Relaxed crystal structures

BaAg4 (C2/m), relaxed in r2SCAN:
{"group": "C2/m", "cell": {"a": 6.671, "b": 6.691, "c": 6.561, "beta": 121.24}, "sites": [["Ba", "2a", 0, 0, 0], ["Ag", "4h", 0, 0.2612, 0.5], ["Ag", "4i", 0.3712, 0, 0.758]]}

BaAg2Ge2 (I4/mmm), relaxed in r2SCAN:
{"group": "I4/mmm", "cell": {"a": 4.637, "c": 10.74}, "sites": [["Ba", "2a", 0, 0, 0], ["Ag", "4d", 0, 0.5, 0.25], ["Ge", "4e", 0, 0, 0.3827]]}

BaAgAs (P63/mmc), relaxed in r2SCAN:
{"group": "P6_3/mmc", "cell": {"a": 4.634, "c": 9.035}, "sites": [["Ba", "2a", 0, 0, 0], ["Ag", "2c", "1/3", "2/3", 0.25], ["As", "2d", "1/3", "2/3", 0.75]]}

BaAg2Al3 (P6/mmm), relaxed in r2SCAN:
{"group": "P6/mmm", "cell": {"a": 5.791, "c": 4.455}, "sites": [["Ba", "1a", 0, 0, 0], ["Ag", "2c", "1/3", "2/3", 0], ["Al", "3g", 0.5, 0, 0.5]]}

BaSr3Ag4 (Pm), relaxed in r2SCAN:
{"group": "Pm", "cell": {"a": 6.45, "b": 4.83, "c": 8.395, "beta": 90.88}, "sites": [["Ba", "1a", 0, 0, 0], ["Sr", "1a", 0.2399, 0, 0.4993], ["Sr", "1b", 0.5006, 0.5, 0.1424], ["Sr", "1b", 0.739, 0.5, 0.6355], ["Ag", "1a", 0.4918, 0, 0.8492], ["Ag", "1a", 0.7471, 0, 0.3611], ["Ag", "1b", 0.2625, 0.5, 0.7778], ["Ag", "1b", 0.9851, 0.5, 0.2949]]}

Ba3SrAg4 (Pm), relaxed in r2SCAN:
{"group": "Pm", "cell": {"a": 6.596, "b": 4.919, "c": 8.667, "beta": 90.72}, "sites": [["Ba", "1a", 0, 0, 0], ["Ba", "1a", 0.238, 0, 0.4946], ["Ba", "1b", 0.5001, 0.5, 0.8593], ["Sr", "1b", 0.737, 0.5, 0.3594], ["Ag", "1a", 0.4941, 0, 0.152], ["Ag", "1a", 0.7534, 0, 0.6351], ["Ag", "1b", 0.2612, 0.5, 0.215], ["Ag", "1b", 0.9763, 0.5, 0.7036]]}

Ba4MgAg3 (Pmm2), relaxed in r2SCAN:
{"group": "Pmm2", "cell": {"a": 4.817, "b": 4.989, "c": 12.854}, "sites": [["Ba", "1a", 0, 0, 0], ["Ba", "1b", 0, 0.5, 0.2644], ["Ba", "1c", 0.5, 0, 0.4783], ["Ba", "1d", 0.5, 0.5, 0.7771], ["Mg", "1a", 0, 0, 0.687], ["Ag", "1b", 0, 0.5, 0.5687], ["Ag", "1c", 0.5, 0, 0.1942], ["Ag", "1d", 0.5, 0.5, 0.0707]]}
